Relaxed point defects in GeS2 (P21/c)

Each is one defect in a periodic cell, named by the atoms that it adds and removes. Nearby atoms may have rearranged, and its site needn't be the most stable one. Unless it was free, the lattice is the bulk crystal's, which may come from another functional.

Nb in place of one Ge atom (Ge31NbS64, charge +1), relaxed in HSE06:
96
Lattice="6.5523 0 11.4484 6.886 0 -11.4385 0 16.1224 0" pbc="T T T"
S 7.354 5.351 -10.282
S 7.953 10.932 -9.023
Ge 5.688 4.954 -8.864
Ge 5.77 10.529 -8.916
Ge 7.984 13.032 -8.313
Ge 7.897 2.47 -8.247
S 5.711 2.859 -8.155
S 9.02 4.138 -7.273
S 8.318 0.596 -7.127
S 5.631 6.307 -7.112
S 4.982 9.875 -6.937
S 6.301 13.411 -6.91
S 3.978 2.694 -4.593
S 7.299 2.707 -4.58
S 10.704 2.711 -4.584
S 8.664 6.278 -4.429
S 7.824 9.787 -4.375
S 5.319 15.547 -4.296
S 4.62 12.012 -4.142
S 11.359 8.455 -3.56
Ge 2.316 8.121 -3.376
S 4.512 8.491 -3.409
Ge 2.284 2.448 -3.174
Ge 8.997 2.418 -3.208
Ge 5.622 3.085 -3.178
Nb 9.063 8.167 -3.239
S 7.933 13.283 -3.229
Ge 5.72 13.685 -3.161
Ge 11.358 10.493 -2.649
Ge 7.844 11.18 -2.624
S 5.64 5.227 -2.524
Ge 4.522 10.52 -2.517
Ge 7.811 5.557 -2.413
Ge 11.188 0.039 -2.332
Ge 4.495 0.067 -2.322
S 2.308 0.431 -2.251
S 8.996 0.413 -2.27
S 9.005 3.919 -1.559
S 2.283 3.973 -1.577
S 12.261 1.749 -1.377
S 5.58 1.791 -1.392
S 1.483 7.485 -1.413
S 9.51 10.367 -1.366
S 8.223 7.382 -1.209
S 6.25 10.763 -1.15
S 4.941 14.333 -1.184
S 11.613 14.287 -1.218
S 2.832 10.806 -1.114
S 1.812 1.835 1.214
S 8.491 1.823 1.232
S 7.18 5.3 1.216
S 10.586 5.349 1.167
S 3.889 5.353 1.164
S 11.918 8.647 1.412
S 5.215 8.653 1.419
S 1.157 14.385 1.378
S 7.862 14.369 1.4
S 4.474 12.175 1.571
S 11.158 12.159 1.554
S 11.139 15.704 2.243
S 4.433 15.712 2.263
Ge 2.244 16.09 2.333
Ge 8.95 16.08 2.345
Ge 2.168 5.625 2.536
Ge 5.615 10.53 2.549
S 7.799 10.923 2.465
Ge 5.499 4.933 2.625
Ge 8.89 5.6 2.58
Ge 7.719 2.457 3.223
Ge 7.819 13.028 3.157
Ge 4.445 13.692 3.177
Ge 11.151 13.683 3.157
S 5.53 2.844 3.347
S 2.188 7.654 3.438
Ge 4.381 8.012 3.383
Ge 11.097 8.013 3.385
S 8.907 7.641 3.452
S 8.87 4.103 4.195
S 8.155 0.578 4.331
S 5.455 6.311 4.356
S 4.809 9.87 4.519
S 2.731 13.433 4.565
S 6.141 13.42 4.564
S 9.466 13.43 4.578
S 7.131 2.698 6.896
S 8.441 6.273 6.926
S 7.841 9.862 7.115
S 5.115 15.541 7.124
S 4.383 12.031 7.244
S 7.727 13.285 8.16
Ge 5.544 13.676 8.245
Ge 5.456 3.085 8.301
Ge 7.663 5.602 8.904
Ge 7.771 11.194 8.875
S 5.482 5.183 9.012
S 6.065 10.779 10.262

Nb in place of one Ge atom (Ge31NbS64, atomic moments summing to 0.8 μB), relaxed in HSE06:
96
Lattice="6.5523 0 11.4484 6.886 0 -11.4385 0 16.1224 0" pbc="T T T"
S 7.328 5.318 -10.295
S 7.937 10.919 -9.016
Ge 5.651 4.933 -8.886
Ge 5.751 10.514 -8.932
Ge 7.971 13.015 -8.301
Ge 7.867 2.461 -8.237
S 5.676 2.838 -8.171
S 8.956 4.139 -7.253
S 8.287 0.584 -7.117
S 5.604 6.295 -7.141
S 4.945 9.855 -6.964
S 6.285 13.394 -6.904
S 7.274 2.612 -4.57
S 3.965 2.671 -4.59
S 10.682 2.675 -4.6
S 8.733 6.338 -4.372
S 7.757 9.808 -4.377
S 5.257 15.526 -4.309
S 4.611 11.986 -4.127
Ge 2.355 8.128 -3.344
S 4.555 8.458 -3.346
Ge 8.984 2.389 -3.196
Ge 2.257 2.451 -3.192
Ge 5.615 3.075 -3.167
Nb 9.137 8.292 -3.158
S 7.916 13.337 -3.231
Ge 5.704 13.675 -3.167
Ge 11.448 10.48 -2.679
Ge 7.875 11.204 -2.688
S 5.644 5.178 -2.505
Ge 7.848 5.563 -2.478
Ge 4.586 10.503 -2.487
Ge 11.233 0.043 -2.35
Ge 4.447 0.052 -2.334
S 2.26 0.434 -2.26
S 9.038 0.363 -2.289
S 8.958 3.852 -1.556
S 2.215 3.963 -1.585
S 5.544 1.751 -1.394
S 12.287 1.771 -1.406
S 1.469 7.48 -1.405
S 9.571 10.447 -1.416
S 8.223 7.329 -1.213
S 4.894 14.317 -1.197
S 11.696 14.305 -1.226
S 2.887 10.792 -1.09
S 6.31 10.828 -1.145
S 10.562 5.327 1.133
S 1.794 1.822 1.227
S 8.473 1.806 1.235
S 3.855 5.298 1.165
S 7.138 5.269 1.196
S 5.209 8.637 1.412
S 11.908 8.641 1.383
S 1.144 14.371 1.391
S 7.856 14.358 1.397
S 11.153 12.158 1.542
S 4.473 12.172 1.575
S 4.413 15.699 2.285
S 11.127 15.692 2.252
Ge 2.225 16.079 2.349
Ge 8.938 16.067 2.35
Ge 2.136 5.601 2.534
Ge 8.859 5.585 2.537
Ge 5.601 10.51 2.546
S 7.786 10.908 2.466
Ge 5.476 4.91 2.623
Ge 7.707 2.447 3.227
Ge 7.807 13.013 3.151
Ge 4.432 13.674 3.191
Ge 11.142 13.667 3.157
Ge 11.072 7.995 3.348
S 5.518 2.824 3.363
S 2.161 7.643 3.399
S 8.881 7.629 3.402
Ge 4.355 7.995 3.37
S 8.856 4.107 4.175
S 8.149 0.569 4.337
S 5.421 6.293 4.348
S 4.788 9.852 4.511
S 2.719 13.406 4.578
S 6.141 13.419 4.563
S 9.455 13.411 4.574
S 7.119 2.715 6.864
S 8.465 6.294 6.934
S 7.915 9.884 7.139
S 5.184 15.55 7.116
S 4.476 12.052 7.23
S 4.603 8.452 7.927
S 7.813 13.305 8.155
Ge 5.624 13.683 8.237
Ge 5.435 3.1 8.263
S 5.449 5.209 8.941
Ge 7.635 5.617 8.887
Ge 7.842 11.22 8.898
S 6.119 10.884 10.27

Nb in place of one Ge atom (Ge31NbS64, charge -1), relaxed in HSE06:
96
Lattice="6.5523 0 11.4484 6.886 0 -11.4385 0 16.1224 0" pbc="T T T"
S 7.344 5.313 -10.206
S 7.928 10.953 -9.081
Ge 5.756 10.497 -8.956
Ge 5.665 4.923 -8.799
Ge 7.943 13.035 -8.325
Ge 7.888 2.473 -8.147
S 5.694 2.829 -8.082
S 8.96 4.159 -7.153
S 8.308 0.575 -7.063
S 5.622 6.288 -7.057
S 4.994 9.877 -6.958
S 6.214 13.413 -6.989
S 7.259 2.592 -4.488
S 10.678 2.645 -4.54
S 3.919 2.752 -4.483
S 4.794 15.606 -4.446
S 8.549 6.369 -4.294
S 8.305 9.915 -4.298
S 4.384 11.986 -4.258
S 7.641 13.595 -3.849
Ge 5.529 13.73 -3.457
Ge 2.465 8.133 -3.351
S 4.655 8.48 -3.381
Ge 8.982 2.376 -3.123
Ge 2.223 2.473 -3.084
Ge 5.606 3.058 -3.074
Nb 9.346 8.311 -3.091
Ge 8.302 11.653 -2.686
Ge 11.505 10.307 -2.606
Ge 4.712 10.579 -2.584
Ge 4.325 0.017 -2.354
Ge 7.855 5.575 -2.369
Ge 11.245 0.023 -2.294
S 5.658 5.129 -2.321
S 9.056 0.355 -2.201
S 2.171 0.498 -2.08
S 9.005 3.856 -1.505
S 2.172 4 -1.498
S 5.527 1.641 -1.384
S 12.304 1.766 -1.367
S 1.546 7.516 -1.407
S 6.443 11.011 -1.351
S 4.881 14.248 -1.368
S 9.757 9.913 -1.289
S 2.984 10.759 -1.164
S 11.728 14.302 -1.151
S 8.294 7.29 -1.113
S 8.408 1.834 1.243
S 3.86 5.295 1.246
S 10.591 5.314 1.201
S 1.814 1.873 1.306
S 7.152 5.285 1.258
S 5.161 8.628 1.385
S 11.962 8.578 1.425
S 1.153 14.421 1.388
S 7.736 14.386 1.362
S 11.108 12.08 1.467
S 4.461 12.207 1.504
S 11.05 15.666 2.118
S 4.418 15.703 2.312
Ge 8.868 16.064 2.309
S 7.761 10.912 2.365
Ge 2.236 16.103 2.387
Ge 5.575 10.527 2.461
Ge 2.149 5.61 2.624
Ge 8.882 5.59 2.592
Ge 5.496 4.938 2.693
Ge 11.102 13.642 3.03
Ge 7.754 13 3.089
Ge 4.406 13.653 3.169
Ge 7.706 2.453 3.263
Ge 4.363 8.034 3.383
Ge 11.12 7.99 3.402
S 5.527 2.861 3.46
S 8.923 7.634 3.458
S 2.174 7.657 3.474
S 8.878 4.095 4.218
S 8.154 0.552 4.331
S 5.45 6.358 4.389
S 4.8 9.923 4.461
S 6.108 13.35 4.544
S 9.425 13.415 4.47
S 2.697 13.381 4.561
S 7.119 2.715 6.923
S 8.528 6.275 6.965
S 7.967 9.839 7.104
S 5.148 15.48 7.169
S 4.389 11.982 7.385
S 4.754 8.375 7.75
S 7.786 13.274 8.135
Ge 5.431 3.108 8.31
Ge 5.598 13.612 8.307
Ge 7.652 5.652 8.913
Ge 7.92 11.182 8.859
S 5.459 5.232 8.951
S 6.231 10.763 10.256

Nb in place of one Ge atom (Ge31NbS64, charge -2, atomic moments summing to 0.8 μB), relaxed in HSE06:
96
Lattice="6.5523 0 11.4484 6.886 0 -11.4385 0 16.1224 0" pbc="T T T"
S 7.338 5.312 -10.203
S 7.928 10.956 -9.027
Ge 5.756 10.493 -8.944
Ge 5.652 4.916 -8.808
Ge 7.933 13.044 -8.287
Ge 7.881 2.468 -8.148
S 5.682 2.817 -8.103
S 8.297 0.57 -7.065
S 8.923 4.158 -7.137
S 5.604 6.267 -7.056
S 4.969 9.869 -6.953
S 6.19 13.435 -6.977
S 7.266 2.478 -4.521
S 10.658 2.649 -4.508
S 3.88 2.684 -4.534
S 4.739 15.592 -4.463
S 8.885 6.234 -4.284
S 8.11 9.977 -4.242
S 4.407 11.978 -4.232
S 7.655 13.627 -3.958
Ge 5.58 13.737 -3.493
Ge 2.521 8.16 -3.315
S 4.711 8.491 -3.328
Ge 5.595 3.037 -3.163
Ge 8.957 2.362 -3.095
Ge 2.215 2.454 -3.092
Nb 9.211 8.364 -3.057
S 5.615 5.14 -2.564
Ge 11.594 10.257 -2.567
Ge 8.41 11.703 -2.611
Ge 7.83 5.593 -2.497
Ge 4.796 10.603 -2.542
Ge 4.327 0.01 -2.367
Ge 11.276 0.032 -2.279
S 9.085 0.343 -2.163
S 2.172 0.497 -2.055
S 8.84 3.83 -1.483
S 2.174 3.998 -1.52
S 5.509 1.673 -1.429
S 12.316 1.797 -1.356
S 1.567 7.513 -1.391
S 4.947 14.265 -1.386
S 6.474 11.097 -1.278
S 8.035 7.314 -1.192
S 9.893 9.865 -1.234
S 3.044 10.768 -1.15
S 11.793 14.325 -1.133
S 10.58 5.294 1.184
S 8.386 1.831 1.257
S 1.811 1.867 1.306
S 3.849 5.275 1.266
S 7.127 5.281 1.259
S 5.143 8.622 1.399
S 12 8.567 1.441
S 1.152 14.407 1.404
S 7.711 14.39 1.369
S 11.107 12.064 1.462
S 4.445 12.217 1.513
S 11.031 15.659 2.106
S 4.413 15.702 2.324
Ge 8.852 16.058 2.315
S 7.742 10.914 2.363
Ge 2.231 16.096 2.388
Ge 5.554 10.53 2.462
Ge 2.137 5.607 2.639
Ge 8.872 5.586 2.572
Ge 5.491 4.942 2.716
Ge 11.096 13.631 3.019
Ge 7.738 12.998 3.093
Ge 4.393 13.651 3.187
Ge 7.699 2.453 3.281
S 8.924 7.631 3.428
Ge 4.352 8.04 3.404
Ge 11.123 7.983 3.401
S 5.522 2.865 3.491
S 2.163 7.652 3.487
S 8.872 4.106 4.215
S 8.156 0.551 4.343
S 5.44 6.36 4.409
S 4.794 9.932 4.47
S 9.42 13.409 4.463
S 2.691 13.399 4.59
S 6.101 13.351 4.556
S 7.104 2.693 6.922
S 8.593 6.305 6.977
S 8.016 9.852 7.136
S 5.179 15.49 7.189
S 4.451 11.974 7.426
S 4.681 8.407 7.719
S 7.84 13.307 8.119
Ge 5.428 3.129 8.313
Ge 5.642 13.608 8.32
S 5.475 5.268 8.891
Ge 7.673 5.671 8.898
Ge 7.99 11.225 8.878
S 6.323 10.859 10.281

Nb in place of one Ge atom (Ge31NbS64, charge -3), loosely relaxed in HSE06:
96
Lattice="6.5523 0 11.4484 6.886 0 -11.4385 0 16.1224 0" pbc="T T T"
S 7.33 5.344 -10.239
Ge 5.633 4.933 -8.863
Ge 5.788 10.507 -8.911
S 7.968 10.916 -8.889
Ge 7.86 2.459 -8.209
S 5.662 2.824 -8.184
Ge 7.97 13.019 -8.211
S 8.924 4.134 -7.204
S 8.248 0.583 -7.078
S 5.565 6.266 -7.101
S 4.95 9.858 -6.941
S 6.23 13.435 -6.899
S 3.833 2.648 -4.57
S 7.188 2.513 -4.521
S 10.596 2.722 -4.528
S 8.408 6.206 -4.458
S 4.817 15.525 -4.432
S 8.047 10.069 -4.329
S 4.5 11.958 -4.14
S 7.766 13.63 -3.761
Ge 5.675 13.703 -3.386
Nb 9.162 8.337 -3.339
Ge 5.507 3.015 -3.152
Ge 2.485 8.241 -3.229
S 4.688 8.473 -3.243
Ge 8.903 2.398 -3.113
Ge 2.156 2.455 -3.138
Ge 8.554 11.57 -2.566
Ge 7.625 5.608 -2.543
S 5.435 5.081 -2.446
Ge 4.851 10.58 -2.44
Ge 4.28 16.09 -2.377
Ge 11.251 0.01 -2.307
Ge 1.452 11.388 -2.323
S 9.058 0.393 -2.18
S 2.115 0.479 -2.138
S 2.133 3.997 -1.56
S 8.752 3.903 -1.544
S 10.065 9.525 -1.53
S 5.432 1.643 -1.428
S 12.272 1.812 -1.396
S 8.007 7.336 -1.325
S 1.505 7.523 -1.335
S 4.908 14.266 -1.324
S 6.56 11.034 -1.207
S 11.74 14.351 -1.096
S 3.12 10.769 -1.032
S 10.564 5.316 1.127
S 8.448 1.825 1.245
S 3.831 5.298 1.216
S 7.112 5.326 1.194
S 1.802 1.809 1.267
S 5.157 8.633 1.433
S 12.007 8.615 1.427
S 1.173 14.347 1.449
S 7.773 14.39 1.411
S 11.153 12.104 1.527
S 4.476 12.245 1.564
S 11.076 15.678 2.214
Ge 8.894 16.071 2.349
S 7.772 10.928 2.395
S 4.41 15.706 2.393
Ge 2.222 16.066 2.405
Ge 8.854 5.615 2.511
Ge 5.579 10.54 2.492
Ge 2.132 5.623 2.605
Ge 5.483 4.959 2.653
Ge 7.767 13.005 3.146
Ge 11.125 13.64 3.111
Ge 7.704 2.472 3.241
Ge 4.421 13.651 3.26
S 5.519 2.863 3.385
S 8.907 7.657 3.369
Ge 11.107 8.003 3.368
Ge 4.36 8.053 3.444
S 2.164 7.651 3.49
S 8.844 4.15 4.172
S 8.139 0.591 4.348
S 5.41 6.313 4.393
S 4.826 9.938 4.504
S 9.437 13.412 4.535
S 6.141 13.359 4.612
S 2.719 13.404 4.664
S 7.042 2.744 6.889
S 8.529 6.413 7.005
S 4.256 8.16 7.047
S 5.173 15.414 7.218
S 8.025 9.995 7.33
S 4.504 11.908 7.431
S 7.871 13.395 8.172
Ge 5.371 3.16 8.299
Ge 5.639 13.492 8.417
Ge 5.086 9.882 8.632
S 5.434 5.293 8.918
Ge 7.629 5.706 8.905
S 6.307 11.333 10.442

Ta in place of one Ge atom (Ge31S64Ta, charge +1), loosely relaxed in r2SCAN+rVV10:
96
Lattice="6.5523 0 11.4484 6.886 0 -11.4385 0 16.1224 0" pbc="T T T"
S 7.336 5.33 -10.3
S 7.972 10.915 -9.034
Ge 5.67 4.94 -8.865
Ge 5.775 10.517 -8.926
Ge 8 13.022 -8.314
Ge 7.891 2.459 -8.234
S 5.691 2.839 -8.143
S 9.018 4.139 -7.265
S 8.323 0.576 -7.116
S 5.625 6.293 -7.098
S 4.976 9.882 -6.929
S 6.318 13.395 -6.894
S 3.966 2.696 -4.615
S 7.282 2.724 -4.602
S 10.694 2.713 -4.604
S 8.678 6.287 -4.424
S 7.82 9.795 -4.384
S 5.314 15.569 -4.306
S 4.621 12.01 -4.149
S 11.387 8.447 -3.559
Ge 2.324 8.125 -3.391
S 4.533 8.488 -3.411
Ge 8.98 2.422 -3.223
Ge 2.271 2.451 -3.185
Ge 5.606 3.099 -3.185
Ta 9.077 8.189 -3.221
S 7.952 13.305 -3.247
Ge 5.724 13.698 -3.173
Ge 11.378 10.496 -2.644
Ge 7.862 11.199 -2.626
S 5.618 5.244 -2.515
Ge 4.541 10.523 -2.506
Ge 7.801 5.568 -2.409
Ge 11.173 0.039 -2.323
Ge 4.486 0.071 -2.312
S 8.969 0.41 -2.27
S 2.286 0.427 -2.248
S 8.998 3.917 -1.557
S 2.285 3.974 -1.573
S 5.575 1.809 -1.382
S 12.252 1.758 -1.364
S 1.483 7.506 -1.41
S 9.523 10.368 -1.351
S 8.215 7.393 -1.19
S 4.938 14.326 -1.178
S 11.607 14.276 -1.214
S 2.845 10.814 -1.099
S 6.272 10.79 -1.132
S 1.815 1.844 1.208
S 8.491 1.831 1.226
S 3.878 5.342 1.15
S 7.159 5.274 1.206
S 10.571 5.34 1.151
S 5.217 8.632 1.411
S 11.913 8.626 1.405
S 1.164 14.374 1.363
S 7.872 14.359 1.387
S 11.161 12.158 1.541
S 4.48 12.175 1.566
S 11.164 15.708 2.239
S 4.458 15.717 2.26
Ge 2.256 16.089 2.324
Ge 8.963 16.08 2.335
Ge 2.151 5.62 2.526
Ge 5.626 10.518 2.54
S 7.821 10.906 2.452
Ge 5.479 4.916 2.632
Ge 8.872 5.595 2.572
Ge 7.709 2.445 3.236
Ge 7.839 13.017 3.157
Ge 4.464 13.69 3.186
Ge 11.169 13.678 3.162
S 5.508 2.821 3.369
S 2.164 7.658 3.435
Ge 4.369 8.009 3.392
Ge 11.083 8.009 3.397
S 8.881 7.645 3.455
S 8.868 4.101 4.204
S 8.159 0.557 4.341
S 5.442 6.298 4.374
S 4.808 9.877 4.526
S 2.744 13.427 4.58
S 6.161 13.405 4.579
S 9.481 13.424 4.593
S 7.115 2.715 6.881
S 8.44 6.267 6.915
S 7.849 9.881 7.101
S 5.11 15.561 7.115
S 4.394 12.027 7.23
S 7.748 13.308 8.153
Ge 5.553 13.687 8.233
Ge 5.439 3.094 8.3
Ge 7.656 5.612 8.912
Ge 7.788 11.209 8.877
S 5.463 5.198 9.027
S 6.079 10.799 10.28

Ta in place of one Ge atom (Ge31S64Ta, charge -1), loosely relaxed in r2SCAN+rVV10:
96
Lattice="6.5523 0 11.4484 6.886 0 -11.4385 0 16.1224 0" pbc="T T T"
S 7.27 5.229 -10.312
S 7.959 10.915 -8.997
Ge 5.759 10.509 -8.929
Ge 5.615 4.916 -8.847
Ge 7.838 2.474 -8.151
Ge 7.991 13.009 -8.249
S 5.632 2.829 -8.076
S 8.924 4.196 -7.216
S 5.61 6.311 -7.112
S 8.282 0.587 -7.032
S 4.933 9.864 -6.951
S 6.3 13.384 -6.846
S 9.222 6.823 -4.934
S 10.565 2.587 -4.569
S 3.889 2.593 -4.485
S 8.009 10.069 -4.494
S 7.132 2.485 -4.356
S 5.113 15.475 -4.278
S 4.675 11.873 -4.136
Ta 9.321 8.374 -3.42
Ge 2.386 8.077 -3.287
Ge 2.117 2.418 -3.176
S 4.608 8.34 -3.232
S 7.876 13.442 -3.116
Ge 5.637 13.636 -3.14
Ge 8.923 2.384 -3.033
Ge 7.72 5.434 -3.048
Ge 5.461 3.039 -2.934
Ge 7.977 11.28 -2.655
Ge 4.67 10.423 -2.45
Ge 11.534 10.587 -2.544
Ge 11.267 0.074 -2.272
Ge 4.267 16.085 -2.284
S 2.071 0.382 -2.242
S 9.068 0.325 -2.136
S 5.455 5.025 -2.118
S 8.191 7.333 -1.725
S 9 3.957 -1.567
S 2.011 3.895 -1.525
S 12.314 1.841 -1.382
S 1.44 7.469 -1.35
S 9.637 10.54 -1.324
S 5.371 1.578 -1.236
S 4.694 14.182 -1.189
S 11.849 14.344 -1.162
S 6.412 10.755 -1.129
S 2.972 10.773 -1.048
S 3.813 5.209 1.075
S 7.146 5.295 1.111
S 10.552 5.321 1.136
S 8.516 1.839 1.22
S 1.77 1.84 1.293
S 5.266 8.642 1.37
S 11.908 8.634 1.376
S 1.151 14.378 1.441
S 7.872 14.36 1.387
S 4.497 12.194 1.588
S 11.162 12.173 1.554
S 4.424 15.717 2.342
S 11.163 15.704 2.271
Ge 8.959 16.089 2.333
Ge 2.224 16.099 2.416
Ge 5.466 4.906 2.521
Ge 2.116 5.567 2.47
Ge 8.826 5.593 2.517
Ge 5.621 10.506 2.542
S 7.817 10.91 2.486
S 2.114 7.693 3.121
Ge 7.707 2.456 3.222
Ge 7.829 13.026 3.164
Ge 4.447 13.675 3.235
Ge 11.168 13.674 3.191
S 5.507 2.825 3.315
Ge 4.314 7.998 3.303
S 8.855 7.644 3.405
Ge 11.056 7.996 3.357
S 8.833 4.134 4.188
S 8.146 0.568 4.334
S 5.348 6.268 4.279
S 4.746 9.837 4.493
S 2.743 13.38 4.642
S 6.169 13.413 4.601
S 9.472 13.418 4.608
S 7.021 2.772 6.836
S 8.448 6.261 6.973
S 7.997 9.876 7.184
S 5.217 15.612 7.156
S 4.562 12.11 7.296
S 4.825 8.573 8.053
S 7.933 13.323 8.125
Ge 5.32 3.141 8.246
Ge 5.737 13.752 8.265
S 5.329 5.273 8.896
Ge 7.538 5.612 8.921
Ge 7.938 11.246 8.932
S 6.237 11.029 10.374

Ta in place of one Ge atom (Ge31S64Ta, atomic moments summing to 0.7 μB), loosely relaxed in r2SCAN+rVV10:
96
Lattice="6.5523 0 11.4484 6.886 0 -11.4385 0 16.1224 0" pbc="T T T"
S 7.33 5.315 -10.297
S 7.961 10.914 -9.042
Ge 5.66 4.934 -8.864
Ge 5.763 10.512 -8.941
Ge 7.991 13.017 -8.315
Ge 7.884 2.465 -8.214
S 5.68 2.832 -8.14
S 8.984 4.154 -7.237
S 8.315 0.572 -7.106
S 5.628 6.297 -7.106
S 4.962 9.88 -6.946
S 6.31 13.391 -6.896
S 3.942 2.652 -4.593
S 7.257 2.686 -4.562
S 10.662 2.678 -4.589
S 8.756 6.376 -4.398
S 7.775 9.823 -4.413
S 5.25 15.561 -4.314
S 4.61 12.001 -4.15
Ge 2.347 8.127 -3.358
S 4.559 8.466 -3.367
S 7.936 13.349 -3.276
Ge 2.236 2.445 -3.18
Ge 8.958 2.398 -3.174
Ge 5.576 3.099 -3.15
Ta 9.142 8.301 -3.18
Ge 5.713 13.697 -3.187
Ge 11.459 10.49 -2.68
Ge 7.887 11.219 -2.696
S 5.572 5.195 -2.465
Ge 7.817 5.563 -2.48
Ge 4.591 10.518 -2.496
Ge 11.192 0.032 -2.333
Ge 4.44 0.057 -2.311
S 8.986 0.349 -2.286
S 2.24 0.425 -2.227
S 2.214 3.961 -1.563
S 8.968 3.852 -1.523
S 5.543 1.763 -1.369
S 12.257 1.758 -1.37
S 1.472 7.503 -1.391
S 9.576 10.44 -1.413
S 8.214 7.371 -1.231
S 4.908 14.306 -1.191
S 11.667 14.275 -1.228
S 2.891 10.811 -1.09
S 6.318 10.846 -1.143
S 10.567 5.335 1.146
S 8.478 1.826 1.238
S 1.812 1.852 1.227
S 3.867 5.308 1.159
S 7.144 5.268 1.206
S 5.22 8.62 1.408
S 11.904 8.625 1.387
S 1.155 14.378 1.368
S 7.865 14.359 1.381
S 11.154 12.162 1.532
S 4.485 12.175 1.559
S 11.153 15.706 2.248
S 4.446 15.71 2.263
Ge 2.246 16.091 2.333
Ge 8.95 16.077 2.343
S 7.819 10.9 2.442
Ge 2.142 5.611 2.533
Ge 5.622 10.508 2.531
Ge 5.476 4.912 2.64
Ge 8.863 5.589 2.561
Ge 7.832 13.01 3.146
Ge 4.456 13.68 3.185
Ge 11.161 13.672 3.161
Ge 7.706 2.443 3.251
S 5.507 2.823 3.397
S 8.878 7.637 3.449
S 2.156 7.661 3.408
Ge 4.36 8.007 3.389
Ge 11.079 8.003 3.382
S 8.871 4.103 4.204
S 8.152 0.55 4.352
S 5.427 6.297 4.378
S 4.803 9.877 4.518
S 2.738 13.413 4.578
S 6.161 13.403 4.57
S 9.472 13.409 4.588
S 7.09 2.723 6.878
S 8.443 6.279 6.934
S 7.894 9.892 7.123
S 5.154 15.574 7.109
S 4.468 12.049 7.206
S 4.614 8.457 7.894
S 7.816 13.327 8.127
Ge 5.614 13.695 8.216
Ge 5.406 3.101 8.295
Ge 7.621 5.621 8.914
Ge 7.844 11.238 8.889
S 5.426 5.213 8.998
S 6.126 10.903 10.284

Ta in place of one Ge atom (Ge31S64Ta, charge -3), loosely relaxed in r2SCAN+rVV10:
96
Lattice="6.5523 0 11.4484 6.886 0 -11.4385 0 16.1224 0" pbc="T T T"
S 7.437 5.337 -10.349
Ge 5.801 10.532 -8.974
S 8.001 10.911 -9.033
Ge 5.776 4.915 -8.926
Ge 8.025 13.041 -8.371
Ge 7.963 2.425 -8.196
S 5.749 2.816 -8.231
S 8.44 0.511 -7.18
S 9.028 4.157 -7.249
S 5.709 6.29 -7.16
S 4.996 9.88 -6.985
S 6.371 13.422 -6.906
S 7.501 2.5 -5.13
S 10.701 2.698 -4.608
S 8.57 6.209 -4.433
S 4.392 2.629 -4.332
S 7.872 9.754 -4.274
S 4.603 12.009 -4.169
S 5.116 15.593 -4.186
S 4.429 8.519 -3.451
S 11.222 8.533 -3.508
Ge 2.216 8.211 -3.412
Ge 9.038 8.062 -3.337
Ta 8.652 2.032 -3.207
Ge 2.483 2.532 -3.194
S 7.839 13.289 -3.1
Ge 5.629 13.72 -3.119
Ge 6.081 2.83 -2.664
Ge 10.875 0.469 -2.494
Ge 4.475 10.541 -2.525
Ge 11.194 10.542 -2.534
Ge 7.836 11.146 -2.537
S 2.099 0.469 -2.373
Ge 7.899 5.506 -2.367
S 7.827 0.173 -2.245
S 5.756 5.091 -2.164
Ge 4.275 0.044 -2.149
S 9.164 3.834 -1.64
S 2.369 4.111 -1.602
S 1.407 7.557 -1.445
S 8.406 7.438 -1.295
S 11.207 14.567 -1.286
S 6.173 10.699 -1.108
S 9.496 10.739 -1.105
S 2.767 10.872 -1.134
S 4.703 14.194 -1.15
S 4.974 1.747 -0.919
S 7.28 5.244 1.141
S 3.978 5.318 1.103
S 10.683 5.331 1.088
S 8.528 1.824 1.214
S 1.85 1.863 1.189
S 11.96 8.643 1.349
S 1.183 14.336 1.269
S 5.275 8.603 1.402
S 7.921 14.342 1.351
S 4.513 12.138 1.548
S 11.242 12.223 1.514
S 4.504 15.667 2.116
Ge 2.296 16.07 2.22
S 11.184 15.729 2.291
Ge 8.976 16.076 2.322
S 7.859 10.901 2.427
Ge 2.252 5.569 2.495
Ge 8.988 5.556 2.51
Ge 5.664 10.496 2.52
Ge 5.592 4.922 2.568
Ge 7.859 13.015 3.129
Ge 4.498 13.693 3.134
Ge 7.79 2.451 3.242
Ge 11.204 13.693 3.176
Ge 11.158 7.989 3.339
S 5.597 2.848 3.361
S 2.249 7.625 3.406
S 8.96 7.617 3.38
Ge 4.44 7.984 3.39
S 8.998 4.097 4.175
S 8.182 0.546 4.333
S 5.552 6.284 4.331
S 4.866 9.865 4.515
S 2.773 13.44 4.521
S 6.186 13.412 4.546
S 9.5 13.387 4.58
S 7.36 2.963 6.824
S 8.381 6.371 6.865
S 4.94 15.606 7
S 7.734 9.991 7.112
S 4.321 12.069 7.319
Ge 5.528 3.082 8.173
S 7.526 13.443 8.339
Ge 5.276 13.884 8.302
S 5.456 5.221 8.917
Ge 7.625 5.627 8.865
Ge 7.645 11.315 8.907
S 5.724 1.733 9.892
S 6.009 10.745 10.312
